Relaxed structures from a DFT study of SiH2OC(CH3)(CHC(CH3)(O)) adsorbed on Co/Si-terminated CoSi(100)

They can include metastable forms and reference structures, such as a clean host or a free molecule. Learned potentials proposed many of the starting structures, and made any amorphous part.

A slab (C5Co48H9O2Si49), relaxed in rev-vdW-DF2 with the first 48 atoms held:
113
Lattice="12.4992 0 0 -3.1248 9.3744 0 0 0 25" pbc="T T F"
Co 0 2.219 6
Co 6.25 2.219 6
Co 3.125 5.344 6
Co 9.374 5.344 6
Co 0 8.469 6
Co 6.25 8.469 6
Si 0.983 0 6.055
Si 7.232 0 6.055
Si 4.107 3.125 6.055
Si 10.357 3.125 6.055
Si 0.983 6.25 6.055
Si 7.232 6.25 6.055
Si 4.687 0.58 6.874
Si 10.937 0.58 6.874
Co 2.468 1.562 6.929
Co 8.718 1.562 6.929
Si 1.562 3.704 6.874
Si 7.812 3.704 6.874
Co -0.657 4.687 6.929
Co 5.593 4.687 6.929
Si -1.562 6.829 6.874
Si 4.687 6.829 6.874
Co 2.468 7.812 6.929
Co 8.718 7.812 6.929
Co 4.687 2.468 8.21
Co 10.937 2.468 8.21
Co 1.562 5.593 8.21
Co 7.812 5.593 8.21
Co -1.562 8.718 8.21
Co 4.687 8.718 8.21
Si 0.58 1.562 8.264
Si 6.829 1.562 8.264
Si 3.704 4.687 8.264
Si 9.954 4.687 8.264
Si 0.58 7.812 8.264
Si 6.829 7.812 8.264
Co 5.344 0 9.139
Co 11.594 0 9.139
Si 3.125 0.983 9.084
Si 9.374 0.983 9.084
Co 2.219 3.125 9.139
Co 8.469 3.125 9.139
Si 0 4.107 9.084
Si 6.25 4.107 9.084
Co -0.906 6.25 9.139
Co 5.344 6.25 9.139
Si 3.125 7.232 9.084
Si 9.374 7.232 9.084
Co 0.015 2.215 10.416
Co 6.271 2.234 10.431
Co 3.13 5.338 10.421
Co 9.371 5.329 10.438
Co 0.013 8.463 10.418
Co 6.265 8.477 10.422
Si 7.235 0.021 10.48
Si 4.106 3.132 10.491
Si 10.354 3.115 10.51
Si 0.983 6.242 10.497
Si 7.231 6.241 10.499
Si -2.138 9.372 10.49
Si 4.691 0.562 11.296
Si 10.964 0.582 11.277
Co 2.484 1.533 11.308
Si 1.571 3.692 11.302
Si 7.836 3.711 11.332
Co -0.634 4.648 11.309
Co 5.599 4.696 11.327
Si -1.545 6.809 11.291
Si 4.684 6.817 11.304
Co 2.474 7.783 11.3
Co 8.74 7.765 11.304
Co 8.735 1.562 11.383
Co 10.977 2.449 12.631
Co 4.719 2.476 12.596
Co 1.622 5.609 12.626
Co -1.495 8.729 12.596
Co 4.702 8.724 12.558
Co 7.872 5.639 12.719
Si 6.816 7.88 12.724
Si 6.865 1.546 12.805
Si 9.995 4.631 12.835
Si 0.619 1.548 12.864
Si 3.74 4.678 12.878
Si 0.622 7.793 12.867
Co 8.508 9.306 13.344
Co 2.222 3.069 13.397
Si 6.274 4.005 13.405
Co -0.902 6.179 13.392
Si 9.507 7.182 13.429
Co 2.221 9.326 13.403
Si 3.225 0.935 13.468
Si 0.096 4.05 13.466
Co 5.388 6.185 13.521
Si 3.21 7.21 13.459
Si 9.514 0.856 13.579
Co 8.4 3.123 13.591
Si 7.137 6.212 14.887
H 5.415 6.33 15.099
O 8.916 0.822 15.184
C 8.19 2.022 15.327
H 6.242 1.096 15.511
H 10.248 5.92 15.649
H 7.557 7.439 15.644
H 10.111 2.89 15.749
C 9.052 3.147 15.656
C 8.745 4.443 16.047
O 7.495 4.946 16.014
C 6.899 1.791 16.066
H 6.356 2.728 16.247
C 9.829 5.349 16.516
H 7.137 1.313 17.032
H 10.664 4.79 16.954
H 9.442 6.085 17.234

A slab (C5Co48H9O2Si49), relaxed in rev-vdW-DF2 with the first 48 atoms held:
113
Lattice="12.4992 0 0 -3.1248 9.3744 0 0 0 25" pbc="T T F"
Co 0 2.219 6
Co 6.25 2.219 6
Co 3.125 5.344 6
Co 9.374 5.344 6
Co 0 8.469 6
Co 6.25 8.469 6
Si 0.983 0 6.055
Si 7.232 0 6.055
Si 4.107 3.125 6.055
Si 10.357 3.125 6.055
Si 0.983 6.25 6.055
Si 7.232 6.25 6.055
Si 4.687 0.58 6.874
Si 10.937 0.58 6.874
Co 2.468 1.562 6.929
Co 8.718 1.562 6.929
Si 1.562 3.704 6.874
Si 7.812 3.704 6.874
Co -0.657 4.687 6.929
Co 5.593 4.687 6.929
Si -1.562 6.829 6.874
Si 4.687 6.829 6.874
Co 2.468 7.812 6.929
Co 8.718 7.812 6.929
Co 4.687 2.468 8.21
Co 10.937 2.468 8.21
Co 1.562 5.593 8.21
Co 7.812 5.593 8.21
Co -1.562 8.718 8.21
Co 4.687 8.718 8.21
Si 0.58 1.562 8.264
Si 6.829 1.562 8.264
Si 3.704 4.687 8.264
Si 9.954 4.687 8.264
Si 0.58 7.812 8.264
Si 6.829 7.812 8.264
Co 5.344 0 9.139
Co 11.594 0 9.139
Si 3.125 0.983 9.084
Si 9.374 0.983 9.084
Co 2.219 3.125 9.139
Co 8.469 3.125 9.139
Si 0 4.107 9.084
Si 6.25 4.107 9.084
Co -0.906 6.25 9.139
Co 5.344 6.25 9.139
Si 3.125 7.232 9.084
Si 9.374 7.232 9.084
Co 0.013 2.221 10.428
Co 6.254 2.214 10.42
Co 3.139 5.334 10.415
Co 9.387 5.362 10.42
Co -0.006 8.462 10.437
Co 6.27 8.47 10.426
Si 7.24 0.005 10.491
Si 4.101 3.119 10.494
Si 10.358 3.128 10.496
Si 0.988 6.241 10.479
Si 7.237 6.258 10.486
Si -2.156 9.362 10.53
Si 4.689 0.572 11.295
Si 10.94 0.579 11.321
Co 2.47 1.51 11.336
Co 8.724 1.541 11.313
Si 1.571 3.674 11.303
Si 7.813 3.696 11.282
Co -0.654 4.689 11.34
Co 5.603 4.664 11.296
Si -1.546 6.825 11.313
Si 4.69 6.822 11.294
Co 2.505 7.782 11.281
Co 8.756 7.798 11.376
Co 4.726 2.487 12.607
Co 10.96 2.483 12.598
Co 1.629 5.589 12.583
Co 7.841 5.601 12.583
Co 4.741 8.755 12.607
Si 0.673 7.757 12.743
Si 6.83 7.816 12.77
Co -1.521 8.641 12.767
Si 0.589 1.508 12.893
Si 6.858 1.55 12.851
Si 3.738 4.667 12.85
Si 10.001 4.665 12.876
Co 2.211 3.061 13.402
Co 8.441 3.107 13.363
Si 6.331 4.072 13.443
Co 5.334 6.201 13.389
Co 2.213 9.318 13.387
Si 3.214 0.938 13.477
Si 0.103 4.037 13.471
Co -0.817 6.165 13.501
Si 3.232 7.202 13.461
Co 8.395 9.328 13.488
Si 9.434 1.019 13.627
Si 9.363 7.061 13.57
Si -0.976 7.879 14.95
H -0.725 6.096 15.048
O 9.567 0.843 15.329
H 6.941 7.833 15.268
C 7.91 8.348 15.294
C 10.911 0.381 15.436
C 9.037 7.387 15.519
H 0.164 8.37 15.778
H -0.751 2.309 15.861
H 7.764 5.701 16.009
O -2.263 7.988 16.012
H 0.302 0.925 16.322
C 11.769 1.286 16.264
H 9.497 5.445 16.347
C 8.682 6.185 16.373
H 11.349 1.322 17.285
H 8.529 6.502 17.418

A slab (C5Co48H9O2Si49), relaxed in rev-vdW-DF2 with the first 48 atoms held:
113
Lattice="12.4992 0 0 -3.1248 9.3744 0 0 0 25" pbc="T T F"
Co 0 2.219 6
Co 6.25 2.219 6
Co 3.125 5.344 6
Co 9.374 5.344 6
Co 0 8.469 6
Co 6.25 8.469 6
Si 0.983 0 6.055
Si 7.232 0 6.055
Si 4.107 3.125 6.055
Si 10.357 3.125 6.055
Si 0.983 6.25 6.055
Si 7.232 6.25 6.055
Si 4.687 0.58 6.874
Si 10.937 0.58 6.874
Co 2.468 1.562 6.929
Co 8.718 1.562 6.929
Si 1.562 3.704 6.874
Si 7.812 3.704 6.874
Co -0.657 4.687 6.929
Co 5.593 4.687 6.929
Si -1.562 6.829 6.874
Si 4.687 6.829 6.874
Co 2.468 7.812 6.929
Co 8.718 7.812 6.929
Co 4.687 2.468 8.21
Co 10.937 2.468 8.21
Co 1.562 5.593 8.21
Co 7.812 5.593 8.21
Co -1.562 8.718 8.21
Co 4.687 8.718 8.21
Si 0.58 1.562 8.264
Si 6.829 1.562 8.264
Si 3.704 4.687 8.264
Si 9.954 4.687 8.264
Si 0.58 7.812 8.264
Si 6.829 7.812 8.264
Co 5.344 0 9.139
Co 11.594 0 9.139
Si 3.125 0.983 9.084
Si 9.374 0.983 9.084
Co 2.219 3.125 9.139
Co 8.469 3.125 9.139
Si 0 4.107 9.084
Si 6.25 4.107 9.084
Co -0.906 6.25 9.139
Co 5.344 6.25 9.139
Si 3.125 7.232 9.084
Si 9.374 7.232 9.084
Co 0.019 2.23 10.417
Co 6.26 2.211 10.417
Co 3.125 5.335 10.431
Co 9.396 5.342 10.428
Co 0.011 8.473 10.44
Co 6.255 8.463 10.42
Si 0.989 0.01 10.495
Si 4.115 3.117 10.48
Si 10.362 3.134 10.482
Si 0.975 6.249 10.511
Si 7.239 6.251 10.484
Si 4.1 9.373 10.492
Si 4.694 0.562 11.307
Si 10.938 0.56 11.29
Co 8.723 1.537 11.303
Si 1.571 3.702 11.297
Si 7.824 3.69 11.299
Co 5.643 4.658 11.287
Si -1.536 6.822 11.339
Si 4.686 6.822 11.294
Co 2.468 7.767 11.333
Co 8.731 7.792 11.292
Co 2.467 1.578 11.352
Co -0.629 4.686 11.371
Co 4.74 2.476 12.598
Co 10.971 2.457 12.559
Co 7.869 5.627 12.61
Co -1.528 8.745 12.616
Co 4.725 8.738 12.6
Si 3.795 4.63 12.723
Co 1.611 5.531 12.704
Si 9.97 4.681 12.776
Si 6.851 7.806 12.843
Si 0.618 1.542 12.864
Si 6.862 1.547 12.862
Si 0.589 7.773 12.885
Co 8.467 3.08 13.41
Co 5.336 6.192 13.38
Si 9.441 7.226 13.43
Co 2.196 9.327 13.407
Co 8.452 9.327 13.404
Si 9.461 0.94 13.453
Si 3.215 0.956 13.489
Co 2.234 3.101 13.533
Si 6.358 4.075 13.471
Si 3.217 7.215 13.483
Si 0.001 3.929 13.554
Co -0.885 6.161 13.608
Si 2.213 4.961 14.88
H 2.197 3.159 15.094
O -0.614 3.49 15.192
H 9.119 3.418 15.458
C -0.087 6.376 15.528
C -1.368 5.708 15.626
C 11.005 4.306 15.729
H 3.427 5.154 15.726
H 0.9 8.285 15.757
O 1.042 5.619 15.881
H -0.875 8.352 15.934
H 10.3 6.292 16.033
C 0.018 7.747 16.143
C 9.815 3.663 16.32
H 10.069 2.698 16.778
H 9.265 4.31 17.013
H 0.147 7.641 17.234

A slab (C5Co48H9O2Si49), relaxed in rev-vdW-DF2 with the first 48 atoms held:
113
Lattice="12.4992 0 0 -3.1248 9.3744 0 0 0 25" pbc="T T F"
Co 0 2.219 6
Co 6.25 2.219 6
Co 3.125 5.344 6
Co 9.374 5.344 6
Co 0 8.469 6
Co 6.25 8.469 6
Si 0.983 0 6.055
Si 7.232 0 6.055
Si 4.107 3.125 6.055
Si 10.357 3.125 6.055
Si 0.983 6.25 6.055
Si 7.232 6.25 6.055
Si 4.687 0.58 6.874
Si 10.937 0.58 6.874
Co 2.468 1.562 6.929
Co 8.718 1.562 6.929
Si 1.562 3.704 6.874
Si 7.812 3.704 6.874
Co -0.657 4.687 6.929
Co 5.593 4.687 6.929
Si -1.562 6.829 6.874
Si 4.687 6.829 6.874
Co 2.468 7.812 6.929
Co 8.718 7.812 6.929
Co 4.687 2.468 8.21
Co 10.937 2.468 8.21
Co 1.562 5.593 8.21
Co 7.812 5.593 8.21
Co -1.562 8.718 8.21
Co 4.687 8.718 8.21
Si 0.58 1.562 8.264
Si 6.829 1.562 8.264
Si 3.704 4.687 8.264
Si 9.954 4.687 8.264
Si 0.58 7.812 8.264
Si 6.829 7.812 8.264
Co 5.344 0 9.139
Co 11.594 0 9.139
Si 3.125 0.983 9.084
Si 9.374 0.983 9.084
Co 2.219 3.125 9.139
Co 8.469 3.125 9.139
Si 0 4.107 9.084
Si 6.25 4.107 9.084
Co -0.906 6.25 9.139
Co 5.344 6.25 9.139
Si 3.125 7.232 9.084
Si 9.374 7.232 9.084
Co 0.011 2.216 10.417
Co 6.263 2.215 10.423
Co 3.127 5.328 10.44
Co 9.38 5.354 10.425
Co 0.025 8.472 10.421
Co 6.263 8.459 10.428
Si 4.114 3.131 10.498
Si 10.348 3.134 10.469
Si 0.99 6.244 10.498
Si 7.234 6.256 10.51
Si -2.134 9.372 10.466
Si 4.111 9.365 10.496
Si 10.934 0.549 11.322
Si 4.719 0.578 11.285
Co 8.723 1.534 11.307
Co 2.478 1.568 11.33
Si 1.591 3.699 11.31
Si 7.816 3.7 11.304
Co -0.656 4.699 11.293
Co 5.615 4.657 11.321
Si -1.55 6.82 11.305
Si 4.697 6.805 11.309
Co 2.496 7.763 11.324
Co 8.729 7.816 11.353
Co 4.722 2.478 12.623
Co 10.935 2.465 12.559
Co 7.873 5.62 12.635
Co -1.511 8.72 12.568
Co 4.755 8.73 12.616
Si 0.577 1.488 12.692
Co 1.629 5.56 12.71
Si 0.598 7.825 12.761
Si 6.862 1.551 12.872
Si 3.733 4.604 12.906
Si 9.986 4.683 12.866
Si 6.882 7.807 12.886
Si -0.02 3.967 13.323
Si 3.237 0.894 13.421
Co 8.464 3.082 13.403
Co 5.34 6.187 13.407
Co 2.221 9.314 13.38
Si 9.44 0.957 13.471
Si 6.35 4.069 13.483
Co -0.832 6.154 13.521
Si 3.249 7.179 13.481
Si 9.494 7.192 13.482
Co 2.089 2.985 13.636
Co 8.517 9.326 13.576
Si 0.967 5.962 14.898
H -0.771 6.221 15.093
O 12.128 0.801 15.362
C 1.512 2.26 15.548
C 2.102 3.56 15.651
H 1.377 7.128 15.747
H 2.177 1.414 15.757
C 0.101 1.882 15.794
H 11.118 3.408 15.919
H 3.974 4.63 15.871
O 1.279 4.653 15.924
H 4.115 2.861 16.047
C 3.473 3.727 16.255
C -0.814 2.752 16.608
H 10.952 2.107 17.111
H -0.283 3.394 17.319
H 3.367 3.847 17.349

A slab (C5Co48H9O2Si49), relaxed in rev-vdW-DF2 with the first 48 atoms held:
113
Lattice="12.4992 0 0 -3.1248 9.3744 0 0 0 25" pbc="T T F"
Co 0 2.219 6
Co 6.25 2.219 6
Co 3.125 5.344 6
Co 9.374 5.344 6
Co 0 8.469 6
Co 6.25 8.469 6
Si 0.983 0 6.055
Si 7.232 0 6.055
Si 4.107 3.125 6.055
Si 10.357 3.125 6.055
Si 0.983 6.25 6.055
Si 7.232 6.25 6.055
Si 4.687 0.58 6.874
Si 10.937 0.58 6.874
Co 2.468 1.562 6.929
Co 8.718 1.562 6.929
Si 1.562 3.704 6.874
Si 7.812 3.704 6.874
Co -0.657 4.687 6.929
Co 5.593 4.687 6.929
Si -1.562 6.829 6.874
Si 4.687 6.829 6.874
Co 2.468 7.812 6.929
Co 8.718 7.812 6.929
Co 4.687 2.468 8.21
Co 10.937 2.468 8.21
Co 1.562 5.593 8.21
Co 7.812 5.593 8.21
Co -1.562 8.718 8.21
Co 4.687 8.718 8.21
Si 0.58 1.562 8.264
Si 6.829 1.562 8.264
Si 3.704 4.687 8.264
Si 9.954 4.687 8.264
Si 0.58 7.812 8.264
Si 6.829 7.812 8.264
Co 5.344 0 9.139
Co 11.594 0 9.139
Si 3.125 0.983 9.084
Si 9.374 0.983 9.084
Co 2.219 3.125 9.139
Co 8.469 3.125 9.139
Si 0 4.107 9.084
Si 6.25 4.107 9.084
Co -0.906 6.25 9.139
Co 5.344 6.25 9.139
Si 3.125 7.232 9.084
Si 9.374 7.232 9.084
Co 0.013 2.221 10.428
Co 6.254 2.214 10.419
Co 3.139 5.334 10.415
Co 9.387 5.362 10.419
Co -0.007 8.462 10.437
Co 6.27 8.47 10.425
Si 7.24 0.004 10.491
Si 4.101 3.119 10.494
Si 10.358 3.128 10.496
Si 0.988 6.24 10.479
Si 7.237 6.258 10.486
Si -2.156 9.362 10.529
Si 4.689 0.572 11.296
Si 10.94 0.578 11.321
Co 2.47 1.509 11.336
Co 8.724 1.54 11.313
Si 1.571 3.674 11.303
Si 7.813 3.695 11.282
Co -0.654 4.688 11.34
Co 5.603 4.663 11.296
Si -1.546 6.825 11.312
Si 4.689 6.821 11.294
Co 2.504 7.782 11.281
Co 8.756 7.798 11.375
Co 4.726 2.486 12.607
Co 10.961 2.482 12.598
Co 1.629 5.589 12.583
Co 7.841 5.6 12.582
Co 4.741 8.755 12.607
Si 0.673 7.757 12.744
Si 6.83 7.816 12.768
Co -1.521 8.641 12.765
Si 0.589 1.506 12.894
Si 6.858 1.55 12.851
Si 3.738 4.666 12.851
Si 10.001 4.664 12.875
Co 2.211 3.061 13.403
Co 8.441 3.106 13.364
Si 6.331 4.072 13.442
Co 5.334 6.201 13.388
Co 2.213 9.317 13.388
Si 3.214 0.937 13.479
Si 0.103 4.036 13.47
Co -0.817 6.165 13.501
Si 3.232 7.201 13.461
Co 8.394 9.325 13.488
Si 9.436 1.019 13.63
Si 9.363 7.061 13.568
Si -0.975 7.879 14.948
H -0.722 6.092 15.046
O 9.569 0.84 15.331
H 6.942 7.83 15.269
C 7.911 8.345 15.294
C 10.914 0.378 15.436
C 9.038 7.383 15.517
H 0.163 8.37 15.779
H -0.75 2.306 15.863
H 7.761 5.698 15.998
O -2.262 7.981 16.013
H 0.309 0.923 16.315
C 11.774 1.282 16.263
H 9.493 5.434 16.334
C 8.681 6.177 16.364
H 11.359 1.314 17.287
H 8.53 6.488 17.412
